Relaxed structures: I4/mmm In(101) on Pnma TaVO5(100)

4 cells of In(101) on 1 of TaVO5(100), with [1-3-1] along [010]; the film is strained by +4.6% and −3.5% in the plane and −0.4% along its normal. The learned potential PET-MAD placed the film on the substrate, for up to three pairs of terminations. DFT then relaxed up to 6 Å on each side of the interface, with the rest of the substrate held and the rest of the film rigid, and the same atoms of each slab alone.

The interface (In20O40Ta8V8), relaxed in r2SCAN+rVV10:
76
Lattice="5.5396 0 0 0 6.9512 0 0 0 50.4" pbc="T T F"
O 4.163 6.663 6.572
V 4.144 0.295 8.03
O 2.696 1.305 8.229
O 0.03 1.33 8.257
O 4.145 5.915 9.199
Ta 1.382 2.151 9.336
O 2.739 3.493 9.741
O 0.051 3.513 9.759
Ta 4.153 4.488 10.494
O 1.392 1.106 10.839
O 2.74 5.681 11.489
O 5.529 5.71 11.498
V 1.376 6.563 11.807
O 4.152 3.55 12.277
O 1.385 0.178 13.401
V 4.155 3.281 13.986
O 0.007 2.395 14.374
O 2.763 2.395 14.374
O 4.155 4.744 14.87
Ta 1.385 1.099 15.13
O 0 0 15.823
O 2.77 0 15.823
Ta 4.155 5.852 16.517
O 1.385 2.207 16.776
O 2.777 4.556 17.272
O 5.533 4.556 17.272
V 1.385 3.67 17.661
O 4.155 6.773 18.245
O 1.385 3.298 19.344
V 4.155 0.195 19.929
O 0.007 1.08 20.317
O 2.763 1.08 20.317
O 4.155 5.682 20.813
Ta 1.385 2.377 21.073
O 0 3.476 21.766
O 2.77 3.476 21.766
Ta 4.155 4.574 22.46
O 1.385 1.269 22.719
O 2.777 5.871 23.215
O 5.533 5.871 23.215
V 1.385 6.756 23.604
O 4.155 3.654 24.189
O 1.372 0.127 25.334
V 4.042 3.169 25.806
O 2.563 2.436 26.098
O 5.321 2.171 26.223
O 4.136 4.721 26.71
Ta 1.329 1.092 27.036
O 2.848 0.205 27.8
O 0.031 6.946 27.905
Ta 4.095 5.751 28.219
O 1.269 2.508 28.435
O 2.633 4.895 29.216
O 5.307 4.757 29.409
V 1.265 3.849 29.52
O 1.4 3.278 31.061
In 3.434 1.378 33.098
In 0.572 3.11 33.127
In 3.456 4.878 33.056
In 0.654 6.609 33.191
In 2.574 3.133 35.819
In 5.351 1.38 35.935
In 5.355 4.843 35.926
In 2.572 6.597 35.894
In 1.616 1.421 38.65
In 4.386 3.159 38.65
In 1.616 4.896 38.65
In 4.386 6.634 38.65
In 3.474 1.392 41.266
In 0.704 3.129 41.266
In 3.474 4.867 41.266
In 0.704 6.605 41.266
In 5.38 1.392 43.955
In 2.611 3.13 43.955
In 5.38 4.867 43.955
In 2.611 6.605 43.955

The strained slab of I4/mmm In(101) alone (In20), relaxed in r2SCAN+rVV10:
20
Lattice="5.5396 0 0 0 6.9512 0 0 0 24" pbc="T T F"
In 3.408 1.468 6.562
In 0.638 3.209 6.559
In 3.408 4.943 6.56
In 0.639 6.685 6.561
In 5.372 1.464 9.299
In 2.602 3.196 9.298
In 5.372 4.939 9.298
In 2.603 6.67 9.299
In 1.657 1.482 12
In 4.426 3.22 12
In 1.657 4.957 12
In 4.426 6.695 12
In 3.514 1.452 14.615
In 0.744 3.19 14.615
In 3.514 4.928 14.615
In 0.744 6.666 14.615
In 5.421 1.453 17.304
In 2.651 3.191 17.304
In 5.421 4.928 17.304
In 2.651 6.666 17.304
